Relaxed structures: Pnnm Zr2Se(010) on Pnma GeS(100)

1 cell of Zr2Se(010) on 3 of GeS(100), with [001] along [010]; the film is strained by +4.5% and −0.4% in the plane and −1.3% along its normal. The learned potential PET-MAD placed the film on the substrate, for up to three pairs of terminations. DFT then relaxed up to 6 Å on each side of the interface, with the rest of the substrate held and the rest of the film rigid, and the same atoms of each slab alone.

The interface (30 Ge, 30 S, 12 Se and 24 Zr atoms), relaxed in r2SCAN+rVV10:
96
Lattice="3.6021 0 0 0 13.2279 0 0 0 53.76" pbc="T T F"
Ge 2.701 2.646 6.582
Ge 2.701 7.055 6.582
Ge 2.701 11.465 6.582
S 0.903 4.247 6.893
S 0.903 8.656 6.893
S 0.903 13.065 6.893
S 2.705 2.056 8.924
S 2.705 6.465 8.924
S 2.705 10.875 8.924
Ge 0.904 0.457 9.225
Ge 0.904 4.867 9.225
Ge 0.904 9.276 9.225
Ge 2.702 3.83 11.947
Ge 2.702 8.24 11.947
Ge 2.702 12.649 11.947
S 0.9 2.235 12.242
S 0.9 6.644 12.242
S 0.9 11.054 12.242
S 2.702 0.03 14.312
S 2.702 4.44 14.312
S 2.702 8.849 14.312
Ge 0.9 1.626 14.607
Ge 0.9 6.035 14.607
Ge 0.9 10.444 14.607
Ge 2.702 2.784 17.206
Ge 2.702 7.193 17.206
Ge 2.702 11.602 17.206
S 0.9 4.379 17.502
S 0.9 8.788 17.502
S 0.9 13.197 17.502
S 2.702 2.174 19.571
S 2.702 6.584 19.571
S 2.702 10.993 19.571
Ge 0.9 0.579 19.867
Ge 0.9 4.988 19.867
Ge 0.9 9.398 19.867
Ge 2.702 3.83 22.465
Ge 2.702 8.24 22.465
Ge 2.702 12.649 22.465
S 0.9 2.235 22.761
S 0.9 6.644 22.761
S 0.9 11.054 22.761
S 2.702 0.03 24.831
S 2.702 4.44 24.831
S 2.702 8.849 24.831
Ge 0.9 1.626 25.126
Ge 0.9 6.035 25.126
Ge 0.9 10.444 25.126
Ge 2.679 7.29 27.548
S 0.895 8.841 27.795
Ge 2.754 2.671 27.985
S 0.839 4.413 28.119
S 0.751 0.513 28.321
Ge 3.195 11.941 29.409
Ge 1.324 10.094 29.837
S 2.643 6.597 30.22
Ge 0.838 5.061 30.356
Ge 1.609 0.266 30.533
S 2.665 2.499 30.494
S 2.73 11.191 32.13
Zr 0.857 3.102 32.257
Se 0.874 8.089 32.69
Zr 2.677 6.1 32.994
Zr 0.929 12.557 33.296
Se 2.701 1.483 33.776
Zr 2.677 9.597 34.013
Se 0.879 4.67 34.567
Zr 0.874 7.435 35.469
Zr 0.889 2.19 35.83
Se 0.88 10.585 35.813
Zr 2.691 12.692 35.867
Zr 2.683 5.065 36.658
Zr 2.68 9.203 37.439
Zr 2.683 1.616 38.309
Se 0.882 3.755 38.321
Zr 0.882 12.129 38.283
Zr 0.879 6.75 38.778
Se 0.88 9.586 39.427
Zr 2.684 4.527 40.249
Se 2.684 12.767 40.317
Zr 0.881 1.578 40.92
Zr 2.682 8.191 41.011
Se 0.881 6.149 41.61
Zr 0.883 11.155 41.681
Se 2.681 2.966 42.476
Zr 2.679 0.118 43.17
Se 2.683 10.277 43.52
Zr 0.882 8.181 43.65
Zr 2.684 5.477 43.66
Zr 0.878 2.567 44.522
Zr 0.881 11.606 45.145
Zr 2.678 8.758 46.027
Se 2.677 3.9 46.144
Zr 0.873 6.042 46.056
Zr 2.68 0.65 46.295
Se 2.679 11.279 47.167

The strained slab of Pnnm Zr2Se(010) alone (12 Se and 24 Zr atoms), relaxed in r2SCAN+rVV10:
36
Lattice="3.6021 0 0 0 13.2279 0 0 0 28" pbc="T T F"
Se 0.856 7.816 6.665
Zr 0.855 3.116 6.86
Zr 2.658 5.812 7.331
Zr 0.856 12.211 7.628
Se 2.657 1.194 7.825
Zr 2.657 9.525 7.941
Se 0.856 4.599 8.967
Zr 0.856 7.436 9.522
Se 0.856 10.388 9.859
Zr 0.856 2.019 9.965
Zr 2.657 12.475 9.991
Zr 2.657 5.071 10.922
Zr 2.657 9.095 11.554
Zr 0.857 12.072 12.437
Zr 2.658 1.559 12.463
Se 0.857 3.698 12.475
Zr 0.854 6.692 12.931
Se 0.855 9.528 13.581
Zr 2.659 4.47 14.403
Se 2.659 12.709 14.471
Zr 0.856 1.52 15.074
Zr 2.657 8.133 15.165
Se 0.856 6.092 15.764
Zr 0.858 11.097 15.835
Se 2.656 2.908 16.63
Zr 2.654 0.06 17.323
Se 2.658 10.22 17.674
Zr 2.659 5.42 17.814
Zr 0.857 8.124 17.804
Zr 0.853 2.509 18.676
Zr 0.856 11.549 19.299
Zr 0.848 5.984 20.21
Zr 2.653 8.701 20.181
Se 2.652 3.843 20.298
Zr 2.655 0.593 20.449
Se 2.654 11.221 21.321

The interface (30 Ge, 30 S, 12 Se and 24 Zr atoms), relaxed in r2SCAN+rVV10:
96
Lattice="3.6021 0 0 0 13.2279 0 0 0 53.76" pbc="T T F"
Ge 2.701 2.646 6.572
Ge 2.701 7.055 6.572
Ge 2.701 11.465 6.572
S 0.903 4.247 6.883
S 0.903 8.656 6.883
S 0.903 13.065 6.883
S 2.705 2.056 8.914
S 2.705 6.465 8.914
S 2.705 10.875 8.914
Ge 0.904 0.457 9.215
Ge 0.904 4.867 9.215
Ge 0.904 9.276 9.215
Ge 2.702 3.83 11.937
Ge 2.702 8.24 11.937
Ge 2.702 12.649 11.937
S 0.9 2.235 12.232
S 0.9 6.644 12.232
S 0.9 11.054 12.232
S 2.702 0.03 14.302
S 2.702 4.44 14.302
S 2.702 8.849 14.302
Ge 0.9 1.626 14.597
Ge 0.9 6.035 14.597
Ge 0.9 10.444 14.597
Ge 2.702 2.784 17.196
Ge 2.702 7.193 17.196
Ge 2.702 11.602 17.196
S 0.9 4.379 17.492
S 0.9 8.788 17.492
S 0.9 13.197 17.492
S 2.702 2.174 19.561
S 2.702 6.584 19.561
S 2.702 10.993 19.561
Ge 0.9 0.579 19.857
Ge 0.9 4.988 19.857
Ge 0.9 9.398 19.857
Ge 2.702 3.83 22.456
Ge 2.702 8.24 22.456
Ge 2.702 12.649 22.456
S 0.9 2.235 22.751
S 0.9 6.644 22.751
S 0.9 11.054 22.751
S 2.702 0.03 24.821
S 2.702 4.44 24.821
S 2.702 8.849 24.821
Ge 0.9 1.626 25.116
Ge 0.9 6.035 25.116
Ge 0.9 10.444 25.116
Ge 2.648 11.797 27.51
Ge 3.349 2.315 27.751
Ge 3.052 6.611 28.087
S 1.204 8.217 28.128
S 0.797 0.041 28.2
S 1.395 3.789 28.615
S 2.768 10.737 29.707
Ge 1.071 9.215 30.276
S 3.136 6.301 30.575
Ge 1.349 4.615 30.83
Ge 1.889 0.051 31.47
S 3.38 2.086 31.682
Se 3.563 10.726 32.675
Zr 3.519 8.017 32.751
Zr 1.64 3.047 33.291
Zr 3.571 0.141 33.597
Se 3.457 5.183 33.657
Zr 1.747 10.371 34.591
Zr 1.686 6.616 35.113
Zr 1.718 0.768 35.946
Zr 3.499 3.502 35.985
Se 3.526 11.857 36.106
Zr 3.513 8.861 36.557
Se 3.498 6.035 37.138
Zr 1.711 11.095 37.985
Se 1.71 2.856 38.051
Zr 3.514 0.817 38.651
Zr 1.713 7.436 38.744
Se 3.514 9.476 39.346
Zr 3.51 4.469 39.41
Se 1.713 12.649 40.239
Zr 1.711 2.259 40.886
Se 1.71 5.244 41.345
Zr 3.514 7.386 41.351
Zr 1.711 10.108 41.383
Zr 3.515 13.163 42.248
Zr 3.511 3.837 42.894
Zr 1.713 6.939 43.841
Zr 3.514 9.696 43.804
Se 1.714 11.796 43.952
Zr 1.712 1.533 44.288
Se 1.711 4.371 44.839
Zr 3.515 12.658 45.857
Se 3.508 7.754 45.99
Zr 1.711 9.916 46.122
Zr 3.513 3.096 46.438
Zr 1.705 5.842 46.946
Se 1.712 1.115 47.145

The strained slab of Pnnm Zr2Se(010) alone (12 Se and 24 Zr atoms), relaxed in r2SCAN+rVV10:
36
Lattice="3.6021 0 0 0 13.2279 0 0 0 28" pbc="T T F"
Se 3.524 10.928 6.647
Zr 3.524 8.324 7.519
Se 3.525 5.181 7.641
Zr 3.525 0.258 7.798
Zr 1.724 2.978 7.77
Zr 1.723 10.589 8.663
Zr 1.724 6.465 9.297
Zr 1.724 0.794 10.183
Zr 3.524 3.522 10.181
Se 3.524 11.911 10.276
Zr 3.525 8.892 10.682
Se 3.525 6.053 11.34
Se 1.722 2.872 12.229
Zr 1.723 11.111 12.163
Zr 3.526 0.833 12.829
Zr 1.725 7.452 12.922
Se 3.525 9.492 13.524
Zr 3.522 4.485 13.588
Se 1.725 12.666 14.417
Zr 1.723 2.275 15.064
Se 1.722 5.26 15.523
Zr 3.525 7.402 15.529
Zr 1.723 10.124 15.561
Zr 3.527 13.179 16.425
Zr 3.523 3.853 17.072
Zr 1.725 6.955 18.019
Zr 3.526 9.712 17.982
Se 1.726 11.812 18.13
Zr 1.724 1.549 18.466
Se 1.723 4.387 19.017
Zr 3.527 12.675 20.035
Se 3.52 7.77 20.168
Zr 1.723 9.932 20.301
Zr 3.525 3.112 20.616
Zr 1.717 5.858 21.124
Se 1.724 1.131 21.323
